Relaxed structures: Fm-3m NaCl(100) on P4/nmm Bi2OS2(001)

5 cells of NaCl(100) on 5 of Bi2OS2(001), with [03-1] along [120]; the film is strained by +0.7% and +0.7% in the plane and +0.0% along its normal. The learned potential PET-MAD placed the film on the substrate, for up to three pairs of terminations. DFT then relaxed up to 6 Å on each side of the interface, with the rest of the substrate held and the rest of the film rigid, and the same atoms of each slab alone.

The interface (40 Bi, 35 Cl, 35 Na, 20 O and 40 S atoms), relaxed in r2SCAN+rVV10:
170
Lattice="3.9508 7.9017 0 -7.9017 3.9508 0 0 0 60.48" pbc="T T F"
S -3.947 1.98 7.861
S 0.004 1.979 7.861
S -3.947 5.93 7.861
S 0.004 5.93 7.861
S -3.947 9.881 7.861
Bi -5.934 3.952 8.204
Bi -1.984 3.952 8.204
Bi 1.967 3.952 8.204
Bi -1.984 7.903 8.204
Bi 1.967 7.903 8.204
S -5.926 3.952 10.689
S -1.975 3.952 10.689
S 1.976 3.952 10.689
S -1.975 7.903 10.689
S 1.976 7.903 10.689
Bi -3.951 1.975 12.024
Bi 0 1.975 12.024
Bi -3.951 5.926 12.024
Bi 0 5.926 12.024
Bi -3.951 9.877 12.024
O 0 0 13.279
O -1.975 1.975 13.279
O -3.951 3.951 13.279
O 0 3.951 13.279
O -5.926 5.926 13.279
O -1.975 5.926 13.279
O 1.975 5.926 13.279
O -3.951 7.902 13.279
O 0 7.902 13.279
O -1.975 9.877 13.279
Bi -5.926 3.951 14.534
Bi -1.975 3.951 14.534
Bi 1.975 3.951 14.534
Bi -1.975 7.902 14.534
Bi 1.975 7.902 14.534
S -3.951 1.975 15.885
S 0 1.975 15.885
S -3.951 5.926 15.885
S 0 5.926 15.885
S -3.951 9.877 15.885
Bi -3.951 1.975 18.389
Bi 0 1.975 18.389
Bi -3.951 5.926 18.389
Bi 0 5.926 18.389
Bi -3.951 9.877 18.389
S -5.926 3.951 18.75
S -1.975 3.951 18.75
S 1.975 3.951 18.75
S -1.975 7.902 18.75
S 1.975 7.902 18.75
S -3.951 1.975 21.728
S 0 1.975 21.728
S -3.951 5.926 21.728
S 0 5.926 21.728
S -3.951 9.877 21.728
Bi -5.926 3.951 22.089
Bi -1.975 3.951 22.089
Bi 1.975 3.951 22.089
Bi -1.975 7.902 22.089
Bi 1.975 7.902 22.089
S -5.926 3.951 24.593
S -1.975 3.951 24.593
S 1.975 3.951 24.593
S -1.975 7.902 24.593
S 1.975 7.902 24.593
Bi -3.951 1.975 25.944
Bi 0 1.975 25.944
Bi -3.951 5.926 25.944
Bi 0 5.926 25.944
Bi -3.951 9.877 25.944
O 0 0 27.199
O -1.975 1.975 27.199
O -3.951 3.951 27.199
O 0 3.951 27.199
O -5.926 5.926 27.199
O -1.975 5.926 27.199
O 1.975 5.926 27.199
O -3.951 7.902 27.199
O 0 7.902 27.199
O -1.975 9.877 27.199
Bi -5.926 3.951 28.454
Bi -1.975 3.951 28.454
Bi 1.975 3.951 28.454
Bi -1.975 7.902 28.454
Bi 1.975 7.902 28.454
S -3.964 1.998 29.801
S 0.013 1.967 29.795
S -3.962 5.91 29.809
S -0.008 5.92 29.753
S -3.931 9.885 29.787
Bi -0.013 5.93 32.244
Bi -3.943 1.995 32.28
Bi -0.012 1.96 32.275
Bi -3.975 5.938 32.286
Bi -3.941 9.868 32.268
S -5.905 7.927 32.54
S 1.968 7.895 32.495
S -1.936 3.938 32.592
S -1.958 7.879 32.552
S -5.919 3.95 32.707
Cl -0.246 5.95 35.799
Na -0.687 3.198 35.949
Cl -3.444 3.551 35.915
Na -6.175 3.967 35.852
Cl -5.779 6.699 35.934
Cl 2.93 8.341 35.935
Cl -2.665 9.128 35.91
Na 2.493 5.522 35.96
Na -3.008 6.359 35.99
Na 0.148 8.694 35.986
Cl -0.662 3.197 38.703
Na -3.435 3.57 38.687
Cl -6.183 3.965 38.703
Cl 2.491 5.545 38.706
Na -0.255 5.942 38.683
Cl -3.009 6.343 38.711
Na -5.794 6.717 38.688
Na 2.919 8.32 38.686
Cl 0.133 8.695 38.71
Na -2.639 9.123 38.686
Na -0.656 3.179 41.478
Cl -3.422 3.574 41.478
Na -6.188 3.969 41.478
Na 2.504 5.549 41.478
Cl -0.261 5.944 41.478
Na -3.027 6.34 41.478
Cl -5.793 6.735 41.478
Cl 2.899 8.315 41.478
Na 0.134 8.71 41.478
Cl -2.632 9.105 41.478
Cl -0.656 3.179 44.253
Na -3.422 3.574 44.253
Cl -6.188 3.969 44.253
Cl 2.504 5.549 44.253
Na -0.261 5.944 44.253
Cl -3.027 6.34 44.253
Na -5.793 6.735 44.253
Na 2.899 8.315 44.253
Cl 0.134 8.71 44.253
Na -2.632 9.105 44.253
Na -0.656 3.179 47.028
Cl -3.422 3.574 47.028
Na -6.188 3.969 47.028
Na 2.504 5.549 47.028
Cl -0.261 5.944 47.028
Na -3.027 6.34 47.028
Cl -5.793 6.735 47.028
Cl 2.899 8.315 47.028
Na 0.134 8.71 47.028
Cl -2.632 9.105 47.028
Cl -0.653 3.179 49.791
Na -3.409 3.58 49.821
Cl -6.185 3.969 49.791
Cl 2.507 5.549 49.791
Na -0.248 5.951 49.821
Cl -3.024 6.339 49.791
Na -5.779 6.741 49.821
Na 2.912 8.321 49.821
Cl 0.137 8.71 49.791
Na -2.619 9.111 49.821
Na -0.651 3.18 52.525
Na -6.182 3.97 52.525
Na 2.51 5.551 52.525
Na -3.021 6.341 52.525
Na 0.139 8.711 52.525
Cl -3.417 3.573 52.629
Cl -0.257 5.943 52.629
Cl -5.788 6.734 52.629
Cl 2.904 8.314 52.629
Cl -2.627 9.104 52.629

The strained slab of Fm-3m NaCl(100) alone (35 Cl and 35 Na atoms), relaxed in r2SCAN+rVV10:
70
Lattice="3.9508 7.9017 0 -7.9017 3.9508 0 0 0 30.24" pbc="T T F"
Cl -3.42 3.575 6.745
Cl -0.263 5.946 6.748
Cl -5.791 6.734 6.747
Cl -2.631 9.107 6.749
Na -3.025 6.344 6.85
Cl 2.898 8.315 6.75
Na -0.654 3.179 6.854
Na -6.187 3.972 6.854
Na 2.504 5.553 6.852
Na 0.137 8.708 6.854
Na -3.427 3.577 9.544
Na -0.266 5.946 9.544
Na -5.793 6.735 9.543
Na 2.898 8.317 9.547
Na -2.635 9.104 9.547
Cl -0.66 3.177 9.581
Cl -6.184 3.97 9.581
Cl 2.502 5.55 9.58
Cl -3.03 6.336 9.581
Cl 0.13 8.709 9.582
Na -0.66 3.179 12.344
Cl -3.425 3.574 12.344
Na -6.191 3.97 12.344
Na 2.501 5.55 12.344
Cl -0.265 5.945 12.344
Na -3.03 6.34 12.344
Cl -5.796 6.735 12.344
Cl 2.896 8.315 12.344
Na 0.13 8.71 12.344
Cl -2.635 9.105 12.344
Cl -0.66 3.179 15.119
Na -3.425 3.574 15.119
Cl -6.191 3.97 15.119
Cl 2.501 5.55 15.119
Na -0.265 5.945 15.119
Cl -3.03 6.34 15.119
Na -5.796 6.735 15.119
Na 2.896 8.315 15.119
Cl 0.13 8.71 15.119
Na -2.635 9.105 15.119
Na -0.66 3.179 17.894
Cl -3.425 3.574 17.894
Na -6.191 3.97 17.894
Na 2.501 5.55 17.894
Cl -0.265 5.945 17.894
Na -3.03 6.34 17.894
Cl -5.796 6.735 17.894
Cl 2.896 8.315 17.894
Na 0.13 8.71 17.894
Cl -2.635 9.105 17.894
Cl -0.657 3.179 20.657
Na -3.412 3.581 20.687
Cl -6.188 3.969 20.657
Cl 2.504 5.55 20.657
Na -0.252 5.951 20.687
Cl -3.027 6.34 20.657
Na -5.783 6.741 20.687
Na 2.909 8.322 20.687
Cl 0.133 8.71 20.657
Na -2.622 9.112 20.687
Na -0.654 3.181 23.39
Na -6.185 3.971 23.39
Na 2.507 5.551 23.39
Na -3.025 6.341 23.39
Na 0.136 8.712 23.39
Cl -3.421 3.574 23.495
Cl -0.26 5.944 23.495
Cl -5.791 6.734 23.495
Cl 2.901 8.314 23.495
Cl -2.63 9.105 23.495
